Relaxed structures from a DFT study of gaseous ZnMe(NCO); name: (isocyanato)(methyl)zinc

They can include metastable forms and fragments. An ion may have rearranged or come apart. Learned potentials proposed many of the starting structures.

The neutral form of ZnMe(NCO) (2 C, 3 H, 1 N, 1 O and 1 Zn atoms, singlet), relaxed in ωB97X-D3(BJ):
8
pbc="F F F"
Zn 0.001 0.032 -0.011
C 0.667 0.422 -1.769
H -0.139 0.766 -2.42
H 1.113 -0.467 -2.22
H 1.43 1.203 -1.729
O -1.419 -0.971 3.782
C -1.026 -0.656 2.721
N -0.627 -0.33 1.646

The cation of ZnMe(NCO) (2 C, 3 H, 1 N, 1 O and 1 Zn atoms, charge +1, doublet), relaxed in ωB97X-D3(BJ):
8
pbc="F F F"
Zn 0.023 0.026 -0.095
C 0.502 0.427 -1.904
H -0.376 0.806 -2.429
H 0.859 -0.482 -2.389
H 1.288 1.182 -1.907
O -1.056 -0.912 4.019
C -0.771 -0.658 2.929
N -0.468 -0.388 1.776

The anion of ZnMe(NCO) (2 C, 3 H, 1 N, 1 O and 1 Zn atoms, charge -1, doublet), relaxed in ωB97X-D3(BJ):
8
pbc="F F F"
Zn 0.572 -0.917 -0.113
C 0.609 0.377 -1.678
H -0.413 0.543 -2.042
H 1.22 0.018 -2.511
H 1.006 1.346 -1.346
O -1.509 -0.498 3.643
C -0.993 -0.462 2.56
N -0.492 -0.406 1.488
